Relaxed structures from a DFT study of randomly placed Al atoms on Lu sites in Al3Lu (Pm-3m); 5.8 per 100 lattice sites, or 23% of the Lu sites

They can include metastable forms, forms that only their symmetry keeps from distorting, and reference structures, such as a clean host or a free molecule. Many lattices were held, and may come from another functional. Learned potentials proposed many of the starting structures, and made any amorphous part.

A periodic cell (168 Al and 40 Lu atoms), relaxed in PBEsol with the lattice free:
208
Lattice="-0.0015 -12.4355 -8.2852 -0.0088 -8.2927 12.4317 -16.6055 -0.0068 0.0071" pbc="T T T"
Lu -12.428 -12.439 -8.277
Lu -0.025 -12.405 -8.26
Al -14.531 -12.456 -6.224
Al -10.359 -12.429 -6.223
Al -6.182 -12.414 -6.171
Al -2.143 -12.438 -6.171
Al -12.439 -10.356 -6.218
Al -0.024 -10.356 -6.208
Al -8.28 -10.258 -6.226
Al -4.174 -10.342 -6.223
Al -2.141 -10.404 -4.15
Al -10.32 -10.288 -4.164
Al -6.234 -10.336 -4.17
Lu -12.477 -8.284 -4.155
Al -8.29 -8.275 -4.186
Al -10.292 -6.239 -4.15
Al -14.528 -14.529 -4.145
Al -10.383 -14.526 -4.128
Al -6.179 -14.462 -4.128
Al -2.131 -14.462 -4.149
Lu -8.329 -12.452 -4.138
Lu -16.585 -12.433 -4.149
Lu -12.439 -12.437 -4.147
Al -4.178 -12.387 -4.146
Al -14.524 -10.359 -4.134
Lu -0.021 -8.283 -4.15
Lu -4.134 -8.242 -4.129
Al -14.536 -6.232 -4.128
Al -6.289 -8.271 -2.157
Al -8.309 -6.222 -2.159
Al -12.443 -14.52 -2.067
Al -4.177 -14.455 -2.116
Al -0.01 -14.495 -2.089
Al -14.521 -12.438 -2.057
Al -10.367 -12.432 -2.054
Al -6.201 -12.444 -2.119
Al -2.136 -12.436 -2.116
Al -4.171 -10.408 -2.127
Al -0.013 -10.373 -2.077
Al -8.298 -10.297 -2.147
Al -10.358 -8.277 -2.092
Al -2.089 -8.299 -2.076
Al -4.164 -6.201 -2.08
Al -10.316 -4.179 -2.142
Al -6.28 -4.165 -2.128
Al -10.318 -16.594 -1.996
Al -6.306 -16.576 -2.009
Al -8.303 -14.566 -1.989
Al -12.444 -10.312 -2.02
Al -14.495 -8.299 -1.999
Al -12.444 -6.282 -2.016
Al -0.007 -6.187 -2.008
Al -14.579 -4.147 -2.02
Al -2.021 -4.14 -2.026
Lu -12.463 -16.57 0.008
Lu -4.137 -16.588 -0.031
Lu -0.036 -16.527 0.007
Al -10.312 -14.56 0.032
Al -6.301 -14.588 0.028
Al -14.534 -14.506 0.003
Al -2.12 -14.491 0.004
Lu -12.426 -12.463 0.014
Lu -8.291 -12.403 0.017
Lu -4.202 -12.446 0.02
Lu -0.02 -12.447 0.009
Al -6.223 -10.364 0.004
Al -2.12 -10.394 0.005
Al -14.482 -10.336 0.007
Al -10.421 -10.297 0.006
Al -12.438 -8.292 0.013
Lu -8.262 -8.313 0.005
Lu -4.174 -8.289 -0.021
Lu -0.052 -8.344 0.007
Al -10.404 -6.292 -0.011
Al -14.531 -6.229 0.008
Al -6.252 -6.223 -0.006
Al -2.044 -6.172 -0.003
Al -16.591 -4.165 -0.004
Lu -12.409 -4.138 -0.026
Lu -8.31 -4.145 0.034
Lu -4.189 -4.149 0
Al -14.58 -2.119 -0.006
Al -10.37 -2.072 -0.022
Al -6.231 -2.072 -0.011
Al -2.022 -2.123 0.002
Lu -8.297 -0.016 -0.006
Al -8.345 -16.664 0.07
Al -12.461 -18.711 2.018
Al -0.021 -18.706 2.007
Al -12.449 -10.32 2.049
Al -14.486 -8.295 2.015
Al -12.454 -6.266 2.027
Al -16.602 -6.178 2.013
Al -14.556 -4.156 2.018
Al -2.04 -4.138 2.03
Al -0.004 -2.131 2.024
Al -8.299 -18.563 2.127
Al -4.168 -18.581 2.126
Al -14.537 -16.595 2.055
Al -10.311 -16.591 2.104
Al -6.252 -16.562 2.123
Al -2.158 -16.573 2.14
Al -8.299 -14.59 2.081
Al -12.441 -14.519 2.091
Al -0.018 -14.501 2.102
Al -2.142 -12.453 2.136
Al -14.517 -12.433 2.077
Al -10.372 -12.429 2.075
Al -4.171 -10.407 2.14
Al -0.013 -10.378 2.076
Al -8.303 -10.309 2.138
Al -10.384 -8.294 2.08
Al -6.263 -8.303 2.141
Al -2.098 -8.297 2.073
Al -8.307 -6.3 2.126
Al -4.155 -6.222 2.066
Al -10.394 -4.167 2.083
Al -6.222 -4.154 2.097
Al -12.453 -2.1 2.071
Al -8.302 -2.057 2.074
Al -4.148 -2.024 2.129
Al -4.177 -14.534 2.159
Al -6.207 -12.453 2.153
Al -14.535 -18.696 4.142
Al -10.313 -18.585 4.144
Al -2.17 -18.595 4.142
Lu -16.584 -16.623 4.139
Lu -12.495 -16.594 4.143
Al -10.327 -14.571 4.15
Al -2.163 -14.516 4.14
Al -4.193 -12.465 4.145
Lu -8.359 -12.42 4.128
Lu -16.608 -8.301 4.118
Al -14.532 -6.236 4.145
Al -2.054 -6.215 4.145
Lu -8.316 -4.14 4.123
Al -6.227 -18.561 4.165
Al -4.224 -16.564 4.184
Al -8.268 -16.51 4.166
Al -14.532 -14.508 4.158
Al -6.211 -14.513 4.155
Lu -16.57 -12.416 4.164
Lu -12.433 -12.44 4.173
Al -6.218 -10.395 4.155
Al -2.136 -10.418 4.154
Al -14.514 -10.349 4.156
Al -10.35 -10.304 4.166
Lu -12.473 -8.284 4.165
Al -8.317 -8.322 4.195
Lu -4.13 -8.252 4.166
Al -10.33 -6.29 4.172
Al -6.29 -6.266 4.159
Lu -16.592 -4.171 4.174
Lu -12.455 -4.176 4.169
Lu -4.155 -4.184 4.166
Al -2.157 -16.573 6.145
Al -4.184 -14.501 6.12
Al -14.547 -16.591 6.227
Al -10.299 -16.578 6.198
Al -6.276 -16.561 6.191
Al -12.448 -14.521 6.225
Al -8.298 -14.532 6.238
Al -0.012 -14.522 6.186
Al -6.246 -12.458 6.191
Al -14.521 -12.439 6.239
Al -2.131 -12.445 6.152
Al -8.311 -10.381 6.244
Al -4.16 -10.423 6.152
Al -6.293 -8.302 6.163
Al -8.308 -6.217 6.245
Al -4.16 -6.235 6.243
Al -14.531 -4.162 6.238
Al -2.078 -4.148 6.208
Al -10.327 -12.453 6.291
Al -16.607 -10.308 6.278
Al -12.459 -10.324 6.285
Al -14.547 -8.29 6.298
Al -10.381 -8.293 6.264
Al -2.023 -8.297 6.286
Al -16.601 -6.289 6.291
Al -12.457 -6.274 6.283
Al -6.321 -14.502 8.256
Al -2.093 -14.502 8.281
Lu -12.473 -12.478 8.297
Al -8.299 -12.457 8.254
Lu -0.012 -12.48 8.256
Lu -4.141 -12.436 8.283
Al -10.381 -10.367 8.299
Al -6.289 -10.447 8.288
Al -14.534 -10.306 8.307
Al -2.021 -10.312 8.276
Al -16.569 -8.323 8.331
Al -12.47 -8.299 8.255
Lu -8.255 -8.283 8.326
Lu -4.209 -8.306 8.301
Al -14.539 -6.296 8.291
Al -10.402 -6.261 8.314
Al -2.032 -6.283 8.297
Al -6.273 -6.152 8.314
Al -8.309 -10.434 10.297
Al -4.162 -10.382 10.347
Al -12.464 -10.326 10.295
Al -14.536 -8.314 10.298
Al -10.425 -8.294 10.291
Al -2.029 -8.288 10.299
Al -16.603 -10.378 10.369
Al -6.241 -8.292 10.38
Lu -4.165 -8.318 12.391

A periodic cell (168 Al and 40 Lu atoms), relaxed in PBEsol with the lattice free:
208
Lattice="-12.4415 -8.2992 -4.1491 -8.2905 4.1508 12.4338 -4.1449 12.4387 -8.2843" pbc="T T T"
Al -14.475 4.165 -10.419
Al -12.447 6.165 -10.401
Al -14.501 2.066 -8.295
Lu -16.564 4.126 -8.285
Al -10.306 6.139 -8.266
Al -14.568 6.299 -8.31
Lu -12.401 8.266 -8.295
Lu -8.287 8.287 -8.292
Al -6.222 10.359 -8.301
Lu -12.484 4.164 -8.25
Al -16.582 6.295 -6.277
Al -12.455 -2.141 -6.152
Al -14.578 -0.024 -6.169
Al -10.346 -0.004 -6.223
Al -16.596 2.028 -6.166
Al -12.431 2.079 -6.233
Al -8.276 2.134 -6.218
Al -18.644 4.141 -6.219
Al -14.528 4.16 -6.204
Al -10.277 4.157 -6.217
Al -8.291 6.144 -6.207
Al -14.525 8.298 -6.219
Al -10.389 8.27 -6.161
Al -6.228 8.286 -6.217
Al -8.297 10.357 -6.214
Al -4.138 10.389 -6.221
Al -6.201 12.462 -6.207
Al -12.434 6.275 -6.148
Lu -12.402 0.037 -4.189
Al -10.285 2.128 -4.157
Al -6.241 2.149 -4.16
Lu -12.471 4.099 -4.154
Al -8.271 4.172 -4.185
Al -10.348 6.203 -4.163
Al -14.459 6.275 -4.152
Lu -4.144 8.312 -4.181
Al -14.501 10.347 -4.17
Al -12.464 -4.141 -4.11
Al -14.497 -2.078 -4.131
Al -10.428 -2.127 -4.13
Lu -8.3 -0.05 -4.141
Al -16.566 -0.029 -4.139
Al -18.616 2.019 -4.144
Al -14.574 2.01 -4.138
Lu -16.585 4.187 -4.137
Al -4.176 4.164 -4.146
Al -6.212 6.145 -4.134
Al -18.676 6.227 -4.133
Al -2.141 6.155 -4.143
Lu -16.61 8.271 -4.092
Al -12.438 8.314 -4.132
Lu -8.257 8.314 -4.139
Al -10.406 10.325 -4.148
Al -6.209 10.373 -4.123
Lu -8.279 12.445 -4.137
Al -10.309 4.14 -2.154
Al -6.223 4.152 -2.156
Al -12.434 -6.142 -2.063
Al -14.426 -4.126 -2.059
Al -10.447 -4.147 -2.07
Al -16.579 -2.023 -2.122
Al -18.625 0.003 -2.133
Al -14.493 -0.015 -2.072
Al -6.219 0.012 -2.094
Al -16.585 2.015 -2.115
Al -8.287 2.125 -2.138
Al -4.161 2.144 -2.137
Al -18.662 4.141 -2.062
Al -14.512 4.118 -2.074
Al -2.103 4.152 -2.071
Al -12.424 6.24 -2.147
Al -8.281 6.169 -2.145
Al -4.156 6.214 -2.075
Al -14.447 8.295 -2.134
Al -10.403 8.282 -2.138
Al -16.571 10.437 -2.137
Al -12.433 10.382 -2.087
Al -8.286 10.357 -2.064
Al -12.448 -2.081 -2.039
Al -8.298 -2.092 -2.048
Al -10.429 -0.005 -2.013
Al -12.438 2.001 -2.009
Al -16.593 6.218 -2.048
Al -20.745 6.256 -2.028
Al -18.715 8.3 -2.011
Al -6.162 8.285 -2.023
Al -10.418 12.44 -2.035
Al -14.452 -6.158 -0.019
Lu -16.61 -4.137 0.002
Al -12.421 -4.107 -0.004
Al -14.43 -2.071 -0.014
Al -10.436 -2.09 0.003
Al -6.222 -2.088 0.013
Lu -16.607 -0.015 0.012
Al -12.477 -0.043 0.004
Lu -8.272 -0.004 -0.015
Lu -4.144 0.014 -0.008
Lu -0.031 -0.011 -0.011
Al -14.463 1.999 0.009
Al -10.432 2.01 0.002
Al -18.641 2.076 -0.01
Al -6.227 2.093 -0.016
Al -2.031 2.141 0.012
Lu -20.74 4.103 0.002
Lu -16.559 4.148 0.014
Lu -4.159 4.141 0.028
Lu -12.449 4.175 -0.016
Lu -8.318 4.151 0.024
Al -14.515 6.229 0.008
Al -10.371 6.217 -0.025
Al -22.753 6.26 -0.02
Al -18.695 6.273 0.021
Al -6.178 6.267 -0.011
Al -20.722 8.297 0.04
Lu -16.534 8.316 -0.039
Lu -12.44 8.258 -0.017
Lu -8.33 8.285 -0.012
Al -18.697 10.301 0.007
Al -14.431 10.41 -0.001
Al -10.428 10.405 -0.003
Al -12.452 12.423 -0.027
Lu -8.279 12.433 -0.007
Al -10.402 14.488 0.015
Al -14.445 -4.136 2.012
Al -12.42 -2.068 2.03
Al -10.452 -0.032 2.036
Al -20.711 6.27 2.043
Al -14.446 12.426 2.039
Al -10.426 12.441 2.024
Al -12.429 14.474 2.017
Al -16.571 -2.064 2.058
Al -8.302 -2.131 2.099
Al -18.659 0.001 2.071
Al -14.425 -0.012 2.069
Al -6.22 -0.012 2.074
Al -12.444 2 2.054
Al -20.737 2.067 2.085
Al -16.563 2.056 2.068
Al -8.315 2.059 2.063
Al -4.132 2.09 2.077
Al -22.799 4.144 2.065
Al -14.491 4.136 2.09
Al -10.404 4.143 2.076
Al -18.658 4.17 2.076
Al -6.222 4.165 2.064
Al -8.305 6.243 2.072
Al -16.579 6.281 2.129
Al -12.456 6.261 2.14
Al -18.623 8.286 2.109
Al -10.438 8.297 2.13
Al -16.558 10.278 2.147
Al -12.446 10.366 2.084
Al -8.297 10.364 2.056
Al -18.65 12.413 2.086
Al -14.504 8.298 2.165
Lu -16.57 -4.125 4.116
Al -14.446 -2.017 4.132
Lu -20.709 -0.006 4.139
Lu -16.605 -0.019 4.144
Al -12.379 -0.02 4.094
Lu -8.287 0.01 4.099
Al -14.452 2.003 4.128
Al -10.413 2.024 4.131
Lu -16.575 4.113 4.143
Lu -8.312 4.151 4.134
Al -6.225 6.228 4.131
Al -18.601 6.28 4.144
Lu -8.277 8.316 4.143
Al -18.661 -2.086 4.168
Al -18.662 2.072 4.153
Al -6.231 2.068 4.157
Lu -20.737 4.139 4.161
Lu -12.439 4.143 4.166
Al -14.521 6.283 4.157
Al -10.429 6.282 4.167
Al -16.557 8.277 4.181
Al -12.475 8.298 4.164
Al -14.501 10.283 4.162
Al -10.442 10.321 4.153
Lu -12.442 12.466 4.18
Al -14.456 -0.012 6.16
Al -10.363 -0.003 6.185
Al -12.429 2.001 6.169
Al -16.575 2.051 6.209
Al -4.153 2.077 6.221
Al -14.511 4.141 6.214
Al -10.381 4.145 6.219
Al -6.237 4.138 6.232
Al -8.314 6.234 6.215
Al -12.459 6.312 6.223
Al -14.519 8.29 6.226
Al -10.459 8.297 6.22
Al -12.45 10.279 6.219
Al -18.615 -4.15 6.268
Al -16.584 -2.117 6.28
Al -20.743 -2.013 6.286
Al -18.7 -0.009 6.297
Al -8.304 2.023 6.259
Al -18.659 -2.07 8.307
Lu -16.554 0.025 8.306
Lu -12.447 -0.045 8.323
Al -10.331 2.025 8.28
Al -14.488 2.064 8.281
Lu -12.442 4.141 8.276
Lu -8.315 4.186 8.29
Al -10.436 6.294 8.281
Al -12.425 2.071 10.345
Al -10.368 4.168 10.346

A periodic cell (168 Al and 40 Lu atoms), relaxed in PBEsol with the lattice free:
208
Lattice="-4.1444 12.4447 0.0043 0.0043 -0.0044 -16.5651 -16.5841 -4.1503 0.0031" pbc="T T T"
Al -12.469 -0.024 -16.556
Lu -8.275 -0.04 -16.553
Al -6.265 2.133 -16.553
Lu -12.453 4.167 -16.558
Lu -4.092 4.166 -16.558
Lu -4.177 8.288 -16.553
Al -6.215 10.377 -16.557
Lu -4.148 0.001 -16.508
Al -10.383 2.045 -16.539
Al -8.325 4.152 -16.498
Al -10.299 6.18 -16.545
Al -6.28 6.16 -16.545
Al -16.556 2.091 -14.556
Al -14.58 4.148 -14.575
Al -18.58 4.153 -14.563
Al -16.575 6.228 -14.591
Al -18.57 8.294 -14.562
Al -14.582 8.296 -14.566
Al -12.453 -2.074 -14.548
Al -8.307 -2.084 -14.504
Al -16.537 -2.005 -14.453
Al -14.48 -0.014 -14.512
Al -10.461 -0.012 -14.515
Al -6.234 -0.001 -14.486
Al -2.051 -0.002 -14.476
Al -12.456 1.974 -14.537
Al -8.313 2.148 -14.486
Al -4.132 2.107 -14.491
Al -10.298 4.134 -14.487
Al -6.288 4.162 -14.494
Al -1.986 4.159 -14.455
Al -12.442 6.213 -14.505
Al -8.292 6.191 -14.467
Al -4.126 6.208 -14.492
Al -4.127 10.361 -14.505
Al -10.304 8.277 -14.445
Al -6.271 8.282 -14.442
Al -8.283 10.306 -14.422
Al -14.481 -1.987 -12.457
Al -10.448 -2.028 -12.453
Al -16.519 0.037 -12.473
Al -12.444 0.007 -12.491
Al -14.506 1.979 -12.469
Al -10.371 2.076 -12.468
Lu -12.484 4.152 -12.472
Al -8.31 4.16 -12.453
Lu -20.686 8.273 -12.453
Lu -12.488 8.291 -12.458
Lu -8.28 -0.038 -12.445
Lu -4.156 0.046 -12.428
Al -18.575 2.015 -12.432
Al -6.283 2.137 -12.443
Al -1.995 2.13 -12.42
Lu -4.135 4.147 -12.432
Lu -16.569 4.161 -12.405
Al -18.636 6.211 -12.441
Al -14.521 6.214 -12.441
Al -10.301 6.211 -12.435
Al -6.293 6.212 -12.441
Al -8.296 8.241 -12.439
Lu -16.578 8.261 -12.394
Lu -4.097 8.279 -12.447
Al -10.31 10.303 -12.418
Al -6.253 10.315 -12.42
Al -16.551 -2.007 -10.413
Al -12.459 -2.004 -10.418
Al -14.501 0 -10.424
Al -10.433 0.011 -10.432
Al -6.233 -0.007 -10.375
Al -2.045 0.006 -10.378
Al -16.553 1.998 -10.39
Al -12.449 2.012 -10.437
Al -8.311 2.129 -10.438
Al -4.135 2.097 -10.363
Al -14.492 4.12 -10.365
Al -10.328 4.14 -10.435
Al -1.997 4.142 -10.396
Al -6.274 4.158 -10.409
Al -12.429 6.21 -10.37
Al -8.3 6.207 -10.429
Al -4.136 6.215 -10.373
Al -18.66 8.315 -10.367
Al -14.502 8.294 -10.351
Al -10.333 8.272 -10.408
Al -6.26 8.278 -10.414
Al -8.288 10.299 -10.423
Al -12.439 10.36 -10.362
Al -4.146 10.364 -10.363
Al -18.648 4.125 -10.349
Al -16.573 6.212 -10.339
Lu -16.557 -4.146 -8.271
Al -14.493 -2.059 -8.279
Al -10.386 -2.072 -8.276
Lu -12.439 -0.001 -8.272
Lu -8.311 -0.008 -8.295
Lu -4.144 -0.002 -8.342
Al -18.636 2.067 -8.263
Al -14.501 2.053 -8.251
Al -10.382 2.06 -8.293
Al -6.218 2.065 -8.283
Al -2.061 2.078 -8.288
Lu -16.558 4.124 -8.302
Lu -12.447 4.124 -8.281
Lu -4.142 4.156 -8.287
Al -18.633 6.216 -8.261
Al -14.52 6.215 -8.254
Al -10.363 6.213 -8.296
Al -6.234 6.216 -8.292
Lu -16.59 8.311 -8.312
Lu -12.45 8.301 -8.264
Lu -8.292 8.294 -8.261
Lu -4.142 8.29 -8.28
Al -10.36 10.367 -8.286
Al -6.221 10.368 -8.29
Lu -16.559 0 -8.204
Lu -8.303 4.123 -8.243
Al -16.57 -2.093 -6.18
Al -8.305 -2.069 -6.182
Al -6.182 -0.005 -6.171
Al -2.109 0.003 -6.176
Al -8.302 2.034 -6.193
Al -4.144 2.024 -6.168
Al -10.396 4.123 -6.192
Al -6.203 4.132 -6.196
Al -2.074 4.15 -6.188
Al -12.461 6.21 -6.187
Al -8.299 6.215 -6.206
Al -4.13 6.229 -6.199
Al -10.373 8.302 -6.2
Al -6.215 8.301 -6.205
Al -8.298 10.426 -6.171
Al -4.127 10.375 -6.19
Al -12.435 -2.092 -6.118
Al -14.436 -0.019 -6.107
Al -10.421 -0.023 -6.142
Al -12.449 2.006 -6.113
Al -16.565 2.143 -6.1
Al -18.595 4.161 -6.138
Al -14.554 4.157 -6.118
Al -16.572 6.233 -6.121
Al -18.585 8.285 -6.138
Al -14.57 8.298 -6.134
Lu -8.308 4.121 -4.156
Al -14.41 -2.095 -4.109
Al -10.452 -2.094 -4.109
Lu -16.589 -0.037 -4.107
Al -12.44 -0.043 -4.086
Lu -8.313 0.001 -4.101
Al -4.15 0.002 -4.141
Al -10.433 2.001 -4.085
Al -6.174 2.027 -4.121
Al -2.119 2.022 -4.139
Al -18.597 2.149 -4.115
Al -14.505 2.065 -4.086
Al -16.54 4.194 -4.096
Lu -12.427 4.17 -4.086
Lu -4.137 4.179 -4.12
Al -18.559 6.212 -4.109
Al -14.596 6.246 -4.112
Al -10.359 6.207 -4.125
Al -6.225 6.207 -4.121
Lu -20.693 8.291 -4.112
Al -16.586 8.289 -4.081
Lu -12.427 8.287 -4.106
Lu -8.289 8.27 -4.134
Lu -4.171 8.305 -4.121
Al -10.328 10.419 -4.134
Al -6.261 10.425 -4.135
Al -16.572 -2.103 -2.074
Al -12.435 -2.112 -2.051
Al -8.307 -2.073 -2.063
Al -14.406 -0.024 -2.063
Al -6.175 0.015 -2.096
Al -2.113 0.001 -2.106
Al -4.159 2.032 -2.1
Al -16.565 2.181 -2.073
Al -18.581 4.173 -2.062
Al -14.592 4.168 -2.06
Al -2.074 4.152 -2.077
Al -16.576 6.249 -2.055
Al -4.144 6.24 -2.056
Al -14.596 8.308 -2.051
Al -10.356 8.303 -2.06
Al -6.227 8.29 -2.063
Al -8.294 10.431 -2.111
Al -4.127 10.378 -2.056
Al -10.457 -0.021 -2.015
Al -12.45 1.976 -2.038
Al -8.298 2.123 -1.978
Al -10.315 4.129 -1.987
Al -6.272 4.135 -2.001
Al -12.445 6.224 -2.048
Al -8.294 6.157 -2.005
Al -18.556 8.279 -2.048
Lu -16.593 -0.037 -0.067
Lu -16.581 -4.132 0.005
Al -14.404 -2.078 0.001
Al -10.462 -2.091 -0.005
Al -14.53 2.066 -0.027
Al -2.072 2.075 0.001
Al -18.583 2.155 -0.015
Al -16.558 4.187 -0.031
Al -18.577 6.227 -0.015
Al -14.593 6.254 -0.015
Al -16.574 8.298 -0.028
Lu -12.413 8.301 0.002
Lu -8.289 8.332 -0.02
Al -10.355 10.369 0.006

A periodic cell (156 Al and 52 Lu atoms), relaxed in PBEsol with the lattice free:
208
Lattice="-0.0013 -12.5014 -8.3298 -0.0001 -8.333 12.493 -16.659 -0.0013 -0.0007" pbc="T T T"
Al -14.578 -12.504 -6.247
Al -10.413 -12.504 -6.247
Al -6.248 -12.504 -6.247
Al -2.083 -12.503 -6.247
Al -12.496 -10.418 -6.248
Al -8.331 -10.418 -6.248
Al -4.166 -10.418 -6.248
Al -0.002 -10.417 -6.248
Al -14.578 -14.585 -4.168
Al -10.413 -14.584 -4.168
Al -6.249 -14.584 -4.168
Al -2.084 -14.584 -4.167
Lu -12.495 -12.501 -4.165
Lu -8.331 -12.501 -4.165
Lu -4.166 -12.501 -4.164
Lu -0.001 -12.501 -4.164
Al -14.578 -10.418 -4.168
Al -10.413 -10.417 -4.168
Al -6.248 -10.417 -4.168
Al -2.083 -10.417 -4.167
Lu -12.495 -8.334 -4.164
Lu -8.33 -8.334 -4.164
Lu -4.165 -8.334 -4.164
Lu -0.001 -8.334 -4.164
Al -12.496 -14.585 -2.084
Al -8.331 -14.585 -2.084
Al -4.167 -14.584 -2.084
Al -0.002 -14.584 -2.084
Al -14.577 -12.504 -2.083
Al -10.413 -12.504 -2.083
Al -6.248 -12.504 -2.082
Al -2.083 -12.503 -2.082
Al -12.496 -10.418 -2.084
Al -8.331 -10.418 -2.084
Al -4.166 -10.417 -2.083
Al -0.002 -10.417 -2.083
Al -14.577 -8.337 -2.082
Al -10.412 -8.337 -2.082
Al -6.247 -8.337 -2.082
Al -2.083 -8.336 -2.082
Al -12.495 -6.251 -2.084
Al -8.331 -6.251 -2.083
Al -4.166 -6.25 -2.083
Al -0.001 -6.25 -2.083
Al -14.577 -4.17 -2.082
Al -10.412 -4.17 -2.082
Al -6.247 -4.169 -2.082
Al -2.082 -4.169 -2.082
Lu -12.495 -16.668 -0.001
Lu -8.331 -16.668 0
Lu -4.166 -16.667 0
Lu -0.001 -16.667 0
Al -14.578 -14.584 -0.004
Al -10.413 -14.584 -0.003
Al -6.248 -14.584 -0.003
Al -2.083 -14.584 -0.003
Lu -12.495 -12.501 0
Lu -8.33 -12.501 0
Lu -4.165 -12.501 0
Lu -0.001 -12.5 0
Al -14.577 -10.417 -0.003
Al -10.413 -10.417 -0.003
Al -6.248 -10.417 -0.003
Al -2.083 -10.417 -0.003
Lu -12.495 -8.334 0
Lu -8.33 -8.334 0
Lu -4.165 -8.334 0
Lu 0 -8.333 0.001
Al -14.577 -6.251 -0.003
Al -10.412 -6.25 -0.003
Al -6.248 -6.25 -0.003
Al -2.083 -6.25 -0.002
Lu -12.494 -4.167 0
Lu -8.33 -4.167 0
Lu -4.165 -4.167 0.001
Lu 0 -4.166 0.001
Al -14.577 -2.084 -0.002
Al -10.412 -2.083 -0.002
Al -6.247 -2.083 -0.002
Al -2.083 -2.083 -0.002
Lu -12.494 0 0.001
Lu -8.329 0 0.001
Lu -4.165 0 0.001
Lu 0 0 0.001
Al -12.496 -18.752 2.08
Al -8.332 -18.751 2.081
Al -4.167 -18.751 2.081
Al -0.002 -18.751 2.081
Al -14.577 -16.671 2.081
Al -10.413 -16.67 2.082
Al -6.248 -16.67 2.082
Al -2.083 -16.67 2.082
Al -12.496 -14.585 2.08
Al -8.331 -14.584 2.081
Al -4.166 -14.584 2.081
Al -0.001 -14.584 2.081
Al -14.577 -12.504 2.082
Al -10.412 -12.503 2.082
Al -6.247 -12.503 2.082
Al -2.083 -12.503 2.082
Al -12.495 -10.418 2.081
Al -8.331 -10.417 2.081
Al -4.166 -10.417 2.081
Al -0.001 -10.417 2.081
Al -14.577 -8.337 2.082
Al -10.412 -8.337 2.082
Al -6.247 -8.336 2.082
Al -2.083 -8.336 2.082
Al -12.495 -6.251 2.081
Al -8.331 -6.25 2.081
Al -4.166 -6.25 2.082
Al -0.001 -6.25 2.082
Al -14.576 -4.17 2.082
Al -10.412 -4.17 2.083
Al -6.247 -4.169 2.083
Al -2.082 -4.169 2.083
Al -12.495 -2.084 2.082
Al -8.331 -2.083 2.082
Al -4.166 -2.083 2.082
Al -0.001 -2.083 2.082
Al -14.578 -18.751 4.161
Al -10.413 -18.751 4.161
Al -6.248 -18.75 4.161
Al -2.083 -18.75 4.161
Lu -12.495 -16.668 4.164
Lu -8.33 -16.668 4.164
Lu -4.165 -16.667 4.164
Lu -0.001 -16.667 4.165
Al -14.577 -14.584 4.161
Al -10.413 -14.584 4.161
Al -6.248 -14.584 4.162
Al -2.083 -14.583 4.161
Lu -12.495 -12.501 4.164
Lu -8.33 -12.501 4.164
Lu -4.165 -12.5 4.165
Lu 0 -12.5 4.165
Al -14.577 -10.417 4.161
Al -10.412 -10.417 4.161
Al -6.247 -10.416 4.162
Al -2.083 -10.416 4.162
Lu -12.494 -8.334 4.165
Lu -8.33 -8.334 4.165
Lu -4.165 -8.333 4.165
Lu 0 -8.333 4.165
Al -14.577 -6.25 4.161
Al -10.412 -6.25 4.162
Al -6.247 -6.25 4.162
Al -2.083 -6.249 4.162
Lu -12.494 -4.167 4.165
Lu -8.33 -4.167 4.165
Lu -4.165 -4.166 4.165
Lu 0 -4.166 4.165
Al -14.577 -16.67 6.246
Al -10.413 -16.67 6.246
Al -6.247 -16.67 6.246
Al -2.083 -16.669 6.247
Al -12.496 -14.584 6.245
Al -8.331 -14.584 6.245
Al -4.166 -14.584 6.246
Al -0.002 -14.583 6.246
Al -14.577 -12.503 6.246
Al -10.412 -12.503 6.246
Al -6.247 -12.503 6.247
Al -2.082 -12.502 6.247
Al -12.495 -10.418 6.245
Al -8.33 -10.417 6.246
Al -4.166 -10.417 6.246
Al -0.001 -10.416 6.246
Al -14.576 -8.337 6.246
Al -10.412 -8.336 6.247
Al -6.247 -8.336 6.247
Al -2.082 -8.335 6.247
Al -12.495 -6.251 6.246
Al -8.33 -6.25 6.246
Al -4.166 -6.25 6.246
Al -0.001 -6.25 6.246
Al -14.576 -4.17 6.247
Al -10.412 -4.17 6.247
Al -6.247 -4.169 6.247
Al -2.082 -4.169 6.247
Al -14.577 -14.584 8.326
Al -10.412 -14.584 8.326
Al -6.248 -14.583 8.326
Al -2.083 -14.583 8.326
Lu -12.495 -12.501 8.329
Lu -8.33 -12.5 8.329
Lu -4.165 -12.5 8.329
Lu 0 -12.5 8.329
Al -14.577 -10.417 8.326
Al -10.412 -10.417 8.326
Al -6.247 -10.416 8.326
Al -2.083 -10.416 8.326
Lu -12.494 -8.334 8.329
Lu -8.33 -8.333 8.329
Lu -4.165 -8.333 8.329
Lu 0 -8.333 8.33
Al -14.577 -6.25 8.326
Al -10.412 -6.25 8.326
Al -6.247 -6.249 8.327
Al -2.082 -6.249 8.327
Al -12.495 -10.417 10.41
Al -8.33 -10.417 10.41
Al -4.166 -10.417 10.41
Al -0.001 -10.416 10.411
Al -14.576 -8.336 10.411
Al -10.412 -8.336 10.411
Al -6.247 -8.335 10.411
Al -2.082 -8.335 10.412
